Relaxed structures: LiLuC2O6

In LiLuC2O6, one Li atom in 4 was replaced by Zn or Hg. All runs used one cell of 40 atoms, in which the atoms and the lattice relaxed.

LiLuC2O6 (R-3), relaxed in PBEsol:
{"group": "R-3", "cell": {"a": 4.802, "c": 15.59}, "sites": [["C", "6c", 0, 0, 0.2511], ["Li", "3a", 0, 0, 0], ["Lu", "3b", 0, 0, 0.5], ["O", "18f", 0.0068, 0.2718, 0.7496]]}

LiLuC2O6 (R-3), relaxed in r2SCAN+D4:
{"group": "R-3", "cell": {"a": 4.793, "c": 15.533}, "sites": [["C", "6c", 0, 0, 0.2518], ["Li", "3a", 0, 0, 0], ["Lu", "3b", 0, 0, 0.5], ["O", "18f", 0.0087, 0.2723, 0.749]]}

Zn substituting for Li in LiLuC2O6 (R-3), 1 in 4, spin-polarized, relaxed in r2SCAN:
{"group": "R-3", "cell": {"a": 9.59, "c": 15.575}, "sites": [["C", "6c", 0, 0, 0.2523], ["C", "18f", 0.0015, 0.5019, 0.7456], ["Li", "9e", 0, 0.5, 0], ["Lu", "3b", 0, 0, 0.5], ["Lu", "9d", 0, 0.5, 0.5], ["O", "18f", 0.0013, 0.3658, 0.2524], ["O", "18f", 0.0055, 0.8686, 0.2504], ["O", "18f", 0.0319, 0.8267, 0.5825], ["O", "18f", 0.0326, 0.1928, 0.0797], ["Zn", "3a", 0, 0, 0]]}

Zn substituting for Li in LiLuC2O6 (R-3), 1 in 4, spin-polarized, relaxed in PBEsol:
{"group": "R-3", "cell": {"a": 9.593, "c": 15.534}, "sites": [["C", "6c", 0, 0, 0.2524], ["C", "18f", 0.0017, 0.5023, 0.7459], ["Li", "9e", 0, 0.5, 0], ["Lu", "3b", 0, 0, 0.5], ["Lu", "9d", 0, 0.5, 0.5], ["O", "18f", 0.0005, 0.3648, 0.2526], ["O", "18f", 0.0047, 0.8676, 0.2502], ["O", "18f", 0.0321, 0.1927, 0.0798], ["O", "18f", 0.0321, 0.8274, 0.5821], ["Zn", "3a", 0, 0, 0]]}

Zn substituting for Li in LiLuC2O6 (R-3), 1 in 4, spin-polarized, relaxed in r2SCAN+D4:
{"group": "R-3", "cell": {"a": 9.58, "c": 15.502}, "sites": [["C", "6c", 0, 0, 0.2527], ["C", "18f", 0.0014, 0.5019, 0.7453], ["Li", "9e", 0, 0.5, 0], ["Lu", "3b", 0, 0, 0.5], ["Lu", "9d", 0, 0.5, 0.5], ["O", "18f", 0.0015, 0.3658, 0.2527], ["O", "18f", 0.0057, 0.8686, 0.2507], ["O", "18f", 0.0316, 0.8265, 0.5828], ["O", "18f", 0.0327, 0.1926, 0.0797], ["Zn", "3a", 0, 0, 0]]}

Hg substituting for Li in LiLuC2O6 (R-3), 1 in 4, spin-polarized, relaxed in r2SCAN:
40
Lattice="-4.7727 2.8375 -5.3388 5.0343 2.8416 -5.5748 0.1274 -5.785 -5.5124" pbc="T T T"
Lu 0.297 2.721 -13.651
O 1.02 -1.199 -12.394
O -0.976 -0.213 -12.384
C 0.3 -0.124 -12.352
O 0.873 1.031 -12.295
Li 2.798 1.138 -11.044
Li -2.362 1.37 -10.497
O 1.965 -2.622 -9.677
O 1.96 -0.384 -9.713
C 2.596 -1.503 -9.644
O 3.871 -1.485 -9.52
O -0.907 -1.255 -9.473
O -2.933 -0.294 -9.466
O -0.439 1.605 -9.503
C -2.172 -1.328 -9.355
C 0.114 2.762 -9.447
O 1.388 2.883 -9.392
O -0.639 3.805 -9.449
O -2.714 -2.468 -9.12
Lu 0.372 -0.025 -8.203
Lu -2.227 -4.337 -8.15
O 0.797 -3.878 -7.171
O 3.235 0.328 -7.088
O -3.409 1.191 -6.965
C 2.593 1.429 -6.956
O 3.201 2.556 -7.009
C 0.144 -2.807 -6.903
O -1.388 0.312 -6.911
C -2.131 1.347 -6.917
O -1.638 2.539 -6.868
O -1.131 -2.882 -6.753
O 0.772 -1.691 -6.808
O 1.316 1.419 -6.795
Li 0.272 2.895 -5.782
Hg -4.571 2.774 -5.335
O -0.586 -1.261 -4.08
C -0.014 -0.105 -4.076
O 1.276 -0.03 -4.09
O -0.715 0.967 -4.037
Lu 2.439 1.435 -2.83

Hg substituting for Li in LiLuC2O6 (R-3), 1 in 4, spin-polarized, relaxed in PBEsol:
40
Lattice="-4.6232 2.8163 -5.2302 5.1876 2.7938 -5.7536 0.3017 -5.889 -5.6378" pbc="T T T"
O 1.528 -1.325 -12.573
O -0.495 -0.392 -12.587
C 0.777 -0.264 -12.552
O 1.322 0.911 -12.509
Li -2.202 1.317 -10.358
O 2.224 -2.842 -9.913
C 2.808 -1.688 -9.823
O 4.093 -1.62 -9.794
O 2.116 -0.611 -9.749
O -0.743 -1.266 -9.48
O -0.248 1.544 -9.529
C 0.294 2.715 -9.478
O -0.474 3.752 -9.496
C -2.003 -1.376 -9.351
O -2.792 -0.356 -9.421
O 1.566 2.849 -9.415
O -2.514 -2.546 -9.154
Lu 5.224 -0.215 -8.572
Lu 0.611 -0.094 -8.282
Lu -1.969 -4.429 -8.246
O 3.473 0.294 -7.306
O 1.16 -3.965 -7.238
O 3.407 2.525 -7.151
C 2.821 1.379 -7.107
C 0.468 -2.905 -7.009
O -0.814 -2.996 -6.908
O 1.059 -1.764 -6.89
O -1.169 0.185 -6.912
O -3.195 1.087 -6.923
C -1.914 1.238 -6.917
O 1.551 1.344 -6.879
O -1.399 2.423 -6.908
Li -1.859 -1.571 -5.899
Li 0.594 2.847 -5.939
Hg -4.417 2.69 -5.243
O -0.53 -1.313 -4.176
C 0.042 -0.154 -4.094
O 1.334 -0.079 -4.125
O -0.655 0.915 -3.972
Lu 2.513 1.389 -2.903

Hg substituting for Li in LiLuC2O6 (R-3), 1 in 4, spin-polarized, relaxed in r2SCAN+D4:
40
Lattice="-4.9366 2.8343 -5.3739 4.9197 2.8256 -5.3614 -0.0012 -5.7082 -5.3923" pbc="T T T"
Lu 2.452 -1.461 -13.399
O 0.636 -1.16 -12.122
O -1.346 -0.133 -12.089
C -0.058 -0.071 -12.105
O 0.533 1.07 -12.126
Li 0.056 -2.851 -10.76
Hg -4.834 -2.82 -10.76
Li -2.448 1.363 -10.714
O 1.714 -0.33 -9.453
O 1.76 -2.572 -9.437
C 2.357 -1.437 -9.359
O -1.091 -1.289 -9.386
O -3.106 -0.304 -9.39
O -0.636 1.632 -9.436
C -2.366 -1.354 -9.315
C -0.038 2.764 -9.341
O 1.243 2.837 -9.3
O -0.75 3.829 -9.27
O -2.914 -2.504 -9.164
O 3.623 -1.402 -9.164
Lu 0.052 0.046 -8.057
Lu 4.91 -0.049 -8.061
O 0.618 -3.8 -7.026
O -3.675 1.222 -6.87
O 3.009 2.488 -6.863
C -0.058 -2.734 -6.805
C -2.398 1.336 -6.789
O -1.856 2.5 -6.784
O -1.337 -2.817 -6.693
O 0.561 -1.618 -6.707
O -1.694 0.269 -6.72
O 3.086 0.27 -6.739
C 2.41 1.362 -6.739
O 1.128 1.352 -6.638
Li -2.365 -1.461 -5.399
O -0.644 -1.18 -4.023
C -0.049 -0.034 -4.013
O 1.237 0.018 -3.971
O -0.744 1.049 -4.022
Lu 2.433 1.412 -2.699
